Relaxed structures: Fd-3m LiZn(100) on P63mc AlN(10-10)

5 cells of LiZn(100) on 6 of AlN(10-10), with [001] along [1-210]; the film is strained by +2.1% and −1.8% in the plane and −0.1% along its normal. The learned potential PET-MAD placed the film on the substrate, for up to three pairs of terminations. DFT then relaxed up to 6 Å on each side of the interface, with the rest of the substrate held and the rest of the film rigid, and the same atoms of each slab alone.

The interface (84 Al, 40 Li, 84 N and 40 Zn atoms), relaxed in r2SCAN+rVV10:
248
Lattice="-6.2031 0 0 -3.1016 -14.9154 0 0 0 43.2" pbc="T T F"
N -6.205 -11.828 6.811
N -3.103 -11.828 6.811
N -6.205 -6.856 6.811
N -3.103 -6.856 6.811
N -6.205 -1.884 6.811
N -3.103 -1.884 6.811
Al -6.206 -10.077 7.007
Al -3.104 -10.077 7.007
Al -6.206 -5.106 7.007
Al -3.104 -5.106 7.007
Al -6.206 -0.134 7.007
Al -3.104 -0.134 7.007
N -7.757 -14.311 7.64
N -4.655 -14.311 7.64
Al -7.755 -12.411 7.577
Al -4.653 -12.411 7.577
N -7.757 -9.339 7.64
N -4.655 -9.339 7.64
Al -4.653 -7.439 7.577
Al -1.552 -7.439 7.577
N -4.655 -4.367 7.64
N -1.553 -4.367 7.64
Al -4.653 -2.468 7.577
Al -1.552 -2.468 7.577
N -7.755 -11.851 9.45
N -4.654 -11.851 9.45
Al -7.755 -9.966 9.486
Al -4.654 -9.966 9.486
N -4.654 -6.879 9.45
N -1.552 -6.879 9.45
Al -4.654 -4.994 9.486
Al -1.552 -4.994 9.486
N -4.654 -1.907 9.45
N -1.552 -1.907 9.45
Al -4.654 -0.023 9.486
Al -1.552 -0.023 9.486
N -6.205 -14.329 10.336
N -3.103 -14.329 10.336
Al -6.204 -12.426 10.333
Al -3.103 -12.426 10.333
N -6.205 -9.357 10.336
N -3.103 -9.357 10.336
Al -6.204 -7.454 10.333
Al -3.103 -7.454 10.333
N -6.205 -4.386 10.336
N -3.103 -4.386 10.336
Al -6.204 -2.482 10.333
Al -3.103 -2.482 10.333
N -6.203 -11.849 12.131
N -3.102 -11.849 12.131
Al -6.203 -9.952 12.131
Al -3.102 -9.952 12.131
N -6.203 -6.878 12.131
N -3.102 -6.878 12.131
Al -6.203 -4.98 12.131
Al -3.102 -4.98 12.131
N -6.203 -1.906 12.131
N -3.102 -1.906 12.131
Al -6.203 -0.008 12.131
Al -3.102 -0.008 12.131
N -7.754 -14.335 13.026
N -4.652 -14.335 13.026
Al -7.754 -12.438 13.026
Al -4.652 -12.438 13.026
N -7.754 -9.364 13.026
N -4.652 -9.364 13.026
Al -7.754 -7.466 13.026
Al -4.652 -7.466 13.026
N -4.652 -4.392 13.026
N -1.551 -4.392 13.026
Al -4.652 -2.494 13.026
Al -1.551 -2.494 13.026
N -7.754 -11.849 14.817
N -4.652 -11.849 14.817
Al -7.754 -9.952 14.817
Al -4.652 -9.952 14.817
N -4.652 -6.878 14.817
N -1.551 -6.878 14.817
Al -4.652 -4.98 14.817
Al -1.551 -4.98 14.817
N -4.652 -1.906 14.817
N -1.551 -1.906 14.817
Al -4.652 -0.008 14.817
Al -1.551 -0.008 14.817
N -6.203 -14.335 15.712
N -3.102 -14.335 15.712
Al -6.203 -12.438 15.712
Al -3.102 -12.438 15.712
N -6.203 -9.364 15.712
N -3.102 -9.364 15.712
Al -6.203 -7.466 15.712
Al -3.102 -7.466 15.712
N -6.203 -4.392 15.712
N -3.102 -4.392 15.712
Al -6.203 -2.494 15.712
Al -3.102 -2.494 15.712
N -6.203 -11.849 17.503
N -3.102 -11.849 17.503
Al -6.203 -9.952 17.503
Al -3.102 -9.952 17.503
N -6.203 -6.878 17.503
N -3.102 -6.878 17.503
Al -6.203 -4.98 17.503
Al -3.102 -4.98 17.503
N -6.203 -1.906 17.503
N -3.102 -1.906 17.503
Al -6.203 -0.008 17.503
Al -3.102 -0.008 17.503
N -7.754 -14.335 18.398
N -4.652 -14.335 18.398
Al -7.754 -12.438 18.398
Al -4.652 -12.438 18.398
N -7.754 -9.364 18.398
N -4.652 -9.364 18.398
Al -7.754 -7.466 18.398
Al -4.652 -7.466 18.398
N -4.652 -4.392 18.398
N -1.551 -4.392 18.398
Al -4.652 -2.494 18.398
Al -1.551 -2.494 18.398
N -7.758 -11.852 20.199
N -4.641 -11.853 20.193
Al -7.763 -9.954 20.191
Al -4.659 -9.955 20.184
N -4.668 -6.872 20.183
N -1.555 -6.873 20.19
Al -4.67 -4.974 20.178
Al -1.56 -4.973 20.182
N -4.664 -1.9 20.2
N -1.54 -1.899 20.2
Al -4.664 -0.001 20.201
Al -1.551 0.001 20.205
Al -3.116 -7.475 21.045
N -3.122 -4.383 21.046
N -6.216 -14.335 21.089
N -3.105 -14.336 21.12
Al -6.194 -12.446 21.066
Al -3.1 -12.435 21.112
N -6.209 -9.357 21.061
N -3.116 -9.362 21.075
Al -6.209 -7.472 21.077
N -6.215 -4.382 21.067
Al -6.202 -2.488 21.117
Al -3.1 -2.493 21.059
N -6.161 -11.81 22.84
N -3.125 -6.869 22.827
Al -3.124 -4.986 22.826
Al -6.209 -14.912 22.9
N -3.084 -11.787 22.933
Al -6.211 -9.923 22.86
Al -3.141 -9.877 22.9
N -6.21 -6.873 22.892
Al -6.259 -4.983 22.855
N -3.083 -1.893 22.851
Al -3.136 -14.903 22.953
N -6.183 -1.9 22.988
Al -7.688 -12.413 23.71
Al -4.63 -7.461 23.734
Al -1.593 -7.462 23.715
N -4.687 -4.422 23.699
N -1.598 -4.421 23.683
Al -4.571 -2.573 23.738
N -7.768 -14.27 23.793
N -4.687 -14.286 23.756
Al -4.636 -12.441 23.778
N -7.761 -9.341 23.753
N -4.704 -9.303 23.795
Al -1.573 -2.586 23.771
Li -6.279 -8.968 25.187
Li -5.781 -14.201 25.418
Li -2.438 -10.4 25.369
Li -2.4 -4.872 25.421
Zn -5.343 -4.712 25.581
Zn -8.535 -13.982 25.711
Zn -6.037 -11.412 25.93
Li -5.85 -1.747 25.93
Zn -2.889 -2.036 26.021
Zn -2.513 -7.741 26.108
Zn -4.072 -12.404 26.942
Li -6.928 -6.412 26.962
Li -4.403 -9.38 27.073
Zn -4.33 -6.472 27.075
Zn -1.088 -3.384 27.223
Li -1.206 -0.39 27.348
Li -7.619 -12.373 27.401
Zn -7.336 -9.498 27.456
Li -4.348 -3.431 27.473
Zn -4.206 -0.46 27.461
Zn -2.632 -5.023 28.533
Zn -5.788 -13.77 28.72
Li -5.691 -10.968 28.746
Li -2.767 -7.9 28.735
Li -5.837 -4.963 28.742
Li -9.023 -13.885 28.788
Zn -2.874 -10.836 28.781
Zn -5.796 -7.912 28.796
Li -2.659 -1.976 28.856
Zn -5.871 -1.903 28.86
Zn -7.398 -12.362 30.248
Li -4.245 -6.363 30.235
Li -7.379 -9.423 30.271
Zn -4.308 -9.386 30.316
Zn -7.384 -6.412 30.267
Zn -4.29 -3.454 30.282
Li -1.198 -3.505 30.269
Li -4.252 -0.402 30.277
Zn -1.193 -0.426 30.315
Li -4.267 -12.393 30.353
Zn -8.937 -13.869 31.786
Li -5.835 -13.869 31.795
Zn -5.836 -10.886 31.786
Li -2.734 -10.885 31.795
Li -5.835 -7.902 31.795
Zn -2.734 -7.903 31.786
Zn -5.836 -4.92 31.786
Li -2.734 -4.919 31.795
Li -5.835 -1.936 31.795
Zn -2.734 -1.936 31.786
Li -7.387 -12.376 33.217
Li -4.286 -9.393 33.217
Li -7.387 -6.409 33.217
Li -4.286 -3.426 33.217
Li -1.184 -0.443 33.217
Zn -4.284 -12.375 33.303
Zn -7.386 -9.392 33.303
Zn -4.284 -6.409 33.303
Zn -1.183 -3.426 33.303
Zn -4.284 -0.443 33.303
Li -8.939 -13.868 34.72
Li -5.837 -10.884 34.72
Li -2.736 -7.901 34.72
Li -5.837 -4.918 34.72
Li -2.736 -1.935 34.72
Zn -5.837 -13.865 34.815
Zn -2.735 -10.882 34.815
Zn -5.837 -7.899 34.815
Zn -2.735 -4.916 34.815
Zn -5.837 -1.933 34.815
Zn -7.39 -12.375 36.109
Zn -4.288 -9.392 36.109
Zn -7.39 -6.409 36.109
Zn -4.288 -3.426 36.109
Zn -1.187 -0.443 36.109
Li -4.29 -12.375 36.55
Li -7.391 -9.392 36.55
Li -4.29 -6.409 36.55
Li -1.188 -3.425 36.55
Li -4.29 -0.442 36.55

The strained slab of Fd-3m LiZn(100) alone (40 Li and 40 Zn atoms), relaxed in r2SCAN+rVV10:
80
Lattice="-6.2031 0 0 -3.1016 -14.9154 0 0 0 25.6" pbc="T T F"
Li -5.891 -13.837 7.221
Li -2.79 -10.854 7.221
Li -5.891 -7.871 7.221
Li -2.79 -4.888 7.221
Li -5.891 -1.905 7.221
Zn -8.992 -13.838 7.681
Zn -5.89 -10.855 7.681
Zn -2.789 -7.872 7.681
Zn -5.89 -4.889 7.681
Zn -2.789 -1.906 7.681
Zn -4.339 -12.346 8.983
Zn -7.441 -9.363 8.983
Zn -4.339 -6.38 8.983
Zn -1.238 -3.397 8.983
Zn -4.339 -0.414 8.983
Li -7.441 -12.346 9.092
Li -4.34 -9.363 9.093
Li -7.441 -6.38 9.093
Li -4.34 -3.397 9.093
Li -1.238 -0.414 9.093
Zn -5.89 -13.838 10.526
Zn -2.788 -10.855 10.527
Zn -5.89 -7.872 10.526
Zn -2.788 -4.889 10.526
Zn -5.89 -1.906 10.526
Li -8.991 -13.839 10.602
Li -5.89 -10.855 10.602
Li -2.788 -7.872 10.602
Li -5.89 -4.889 10.602
Li -2.788 -1.906 10.602
Li -4.338 -12.347 12.04
Li -7.44 -9.364 12.04
Li -4.338 -6.381 12.04
Li -1.237 -3.398 12.04
Li -4.338 -0.415 12.04
Zn -7.44 -12.348 12.065
Zn -4.339 -9.364 12.065
Zn -7.44 -6.381 12.065
Zn -4.339 -3.398 12.065
Zn -1.237 -0.415 12.065
Zn -8.991 -13.84 13.54
Li -5.889 -13.84 13.549
Zn -5.889 -10.857 13.54
Li -2.787 -10.857 13.549
Li -5.889 -7.873 13.549
Zn -2.788 -7.874 13.54
Zn -5.889 -4.891 13.54
Li -2.787 -4.89 13.549
Li -5.889 -1.907 13.549
Zn -2.788 -1.908 13.54
Li -7.441 -12.347 14.971
Li -4.339 -9.364 14.971
Li -7.441 -6.381 14.971
Li -4.339 -3.397 14.971
Li -1.238 -0.414 14.971
Zn -4.338 -12.346 15.057
Zn -7.439 -9.363 15.057
Zn -4.338 -6.38 15.057
Zn -1.236 -3.397 15.057
Zn -4.338 -0.414 15.057
Li -8.992 -13.839 16.474
Li -5.891 -10.856 16.474
Li -2.789 -7.872 16.474
Li -5.891 -4.889 16.474
Li -2.789 -1.906 16.474
Zn -5.89 -13.836 16.569
Zn -2.789 -10.853 16.569
Zn -5.89 -7.87 16.569
Zn -2.789 -4.887 16.569
Zn -5.89 -1.904 16.569
Zn -7.443 -12.346 17.863
Zn -4.341 -9.363 17.863
Zn -7.443 -6.38 17.863
Zn -4.341 -3.397 17.863
Zn -1.24 -0.414 17.863
Li -4.343 -12.346 18.303
Li -7.445 -9.363 18.303
Li -4.343 -6.38 18.303
Li -1.242 -3.397 18.303
Li -4.343 -0.414 18.303
